Relaxed point defects in HfNb4Sb4 (I4/m)

Each is one defect in a periodic cell, named by the atoms that it adds and removes. Nearby atoms may have rearranged, and its site needn't be the most stable one. Unless it was free, the lattice is the bulk crystal's, which may come from another functional.

One Hf vacancy (Hf5Nb24Sb24), relaxed in r2SCAN:
53
Lattice="0 -10.4851 0 10.4851 0 0 0 0 10.7312" pbc="T T T"
Sb 7.44 -9.946 0
Sb 0.539 -7.44 0
Nb 6.624 -7.291 0
Nb 3.194 -6.624 0
Nb 7.291 -3.861 0
Nb 3.861 -3.194 0
Sb 9.946 -3.045 0
Sb 3.045 -0.539 0
Nb 1.981 -9.124 1.766
Nb 9.124 -8.504 1.766
Sb 4.665 -8.277 1.795
Sb 8.277 -5.82 1.795
Hf 5.243 -5.243 1.795
Sb 2.208 -4.665 1.795
Sb 5.82 -2.208 1.795
Nb 1.361 -1.981 1.766
Nb 8.504 -1.361 1.766
Sb 7.452 -9.959 3.579
Sb 0.526 -7.452 3.579
Nb 6.632 -7.291 3.582
Nb 3.194 -6.632 3.582
Nb 7.291 -3.853 3.582
Nb 3.853 -3.194 3.582
Sb 9.959 -3.033 3.579
Sb 3.033 -0.526 3.579
Hf 0 0 3.632
Nb 2.023 -9.066 5.366
Nb 9.066 -8.462 5.366
Sb 4.698 -8.281 5.366
Sb 8.281 -5.787 5.366
Hf 5.243 -5.243 5.366
Sb 2.204 -4.698 5.366
Sb 5.787 -2.204 5.366
Nb 1.419 -2.023 5.366
Nb 8.462 -1.419 5.366
Nb 6.632 -7.291 7.149
Nb 3.194 -6.632 7.149
Nb 7.291 -3.853 7.149
Nb 3.853 -3.194 7.149
Hf 0 0 7.099
Sb 7.452 -9.959 7.152
Sb 0.526 -7.452 7.152
Sb 9.959 -3.033 7.152
Sb 3.033 -0.526 7.152
Sb 4.665 -8.277 8.936
Sb 8.277 -5.82 8.936
Hf 5.243 -5.243 8.936
Sb 2.208 -4.665 8.936
Sb 5.82 -2.208 8.936
Nb 1.981 -9.124 8.965
Nb 9.124 -8.504 8.965
Nb 1.361 -1.981 8.965
Nb 8.504 -1.361 8.965

One Nb vacancy (Hf6Nb23Sb24), relaxed in r2SCAN:
53
Lattice="0 -10.4851 0 10.4851 0 0 0 0 10.7312" pbc="T T T"
Sb 7.445 -9.972 0
Sb 0.58 -7.478 0
Nb 6.697 -7.273 0
Nb 7.256 -3.832 0
Nb 3.848 -3.15 0
Sb 9.954 -3.056 0
Sb 3.054 -0.502 0
Hf 10.481 -0.023 0
Sb 4.634 -8.153 1.708
Sb 2.306 -4.751 1.729
Nb 2.004 -9.128 1.815
Nb 9.064 -8.446 1.778
Sb 8.288 -5.761 1.794
Hf 5.243 -5.237 1.781
Sb 5.783 -2.191 1.803
Nb 1.431 -2.051 1.768
Nb 8.466 -1.416 1.785
Sb 7.439 -9.955 3.568
Sb 0.529 -7.44 3.574
Nb 6.638 -7.273 3.562
Nb 3.217 -6.649 3.628
Nb 7.289 -3.818 3.585
Nb 3.839 -3.206 3.582
Sb 9.973 -3.044 3.57
Sb 3.041 -0.529 3.582
Hf 0.001 0 3.565
Nb 2.01 -9.073 5.366
Nb 9.069 -8.457 5.366
Sb 4.721 -8.308 5.366
Sb 8.266 -5.783 5.366
Hf 5.244 -5.243 5.366
Sb 2.192 -4.704 5.366
Sb 5.773 -2.196 5.366
Nb 1.415 -2.023 5.366
Nb 8.463 -1.417 5.366
Nb 3.217 -6.649 7.103
Nb 7.289 -3.818 7.146
Nb 3.839 -3.206 7.149
Sb 3.041 -0.529 7.149
Sb 7.439 -9.955 7.164
Sb 0.529 -7.44 7.157
Nb 6.638 -7.273 7.169
Sb 9.973 -3.044 7.161
Hf 0.001 0 7.166
Nb 2.004 -9.128 8.917
Sb 8.288 -5.761 8.937
Hf 5.243 -5.237 8.95
Sb 5.783 -2.191 8.928
Nb 8.466 -1.416 8.946
Nb 9.064 -8.446 8.953
Sb 4.634 -8.153 9.023
Sb 2.306 -4.751 9.002
Nb 1.431 -2.051 8.963

One Sb vacancy (Hf6Nb24Sb23), relaxed in r2SCAN:
53
Lattice="0 -10.4851 0 10.4851 0 0 0 0 10.7312" pbc="T T T"
Hf -0.001 -10.446 0
Sb 7.451 -9.965 0
Nb 6.696 -7.294 0
Nb 3.209 -6.733 0
Nb 7.27 -3.82 0
Nb 3.84 -3.174 0
Sb 9.954 -3.014 0
Sb 3.007 -0.507 0
Nb 2.004 -9.008 1.728
Sb 2.207 -4.728 1.749
Nb 9.062 -8.48 1.8
Sb 4.734 -8.297 1.791
Sb 8.306 -5.776 1.783
Hf 5.244 -5.259 1.759
Sb 5.774 -2.201 1.796
Nb 1.416 -2.035 1.795
Nb 8.456 -1.4 1.793
Sb 0.514 -7.44 3.512
Hf 0 -10.477 3.573
Sb 7.446 -9.96 3.592
Nb 6.663 -7.283 3.57
Nb 3.214 -6.653 3.563
Nb 7.272 -3.847 3.576
Nb 3.808 -3.21 3.557
Sb 9.954 -3.029 3.578
Sb 3.023 -0.495 3.564
Nb 2.01 -9.042 5.366
Nb 9.097 -8.446 5.366
Sb 4.708 -8.276 5.366
Sb 8.286 -5.775 5.366
Hf 5.236 -5.247 5.366
Sb 2.196 -4.721 5.366
Sb 5.758 -2.226 5.366
Nb 1.417 -2.016 5.366
Nb 8.438 -1.416 5.366
Sb 7.446 -9.96 7.14
Hf 0 -10.477 7.158
Sb 0.514 -7.44 7.219
Nb 6.663 -7.283 7.161
Nb 3.214 -6.653 7.168
Nb 7.272 -3.847 7.155
Nb 3.808 -3.21 7.175
Sb 9.954 -3.029 7.153
Sb 3.023 -0.495 7.167
Nb 9.062 -8.48 8.932
Sb 4.734 -8.297 8.94
Sb 8.306 -5.776 8.949
Sb 5.774 -2.201 8.935
Nb 1.416 -2.035 8.937
Nb 8.456 -1.4 8.938
Nb 2.004 -9.008 9.003
Hf 5.244 -5.259 8.972
Sb 2.207 -4.728 8.982
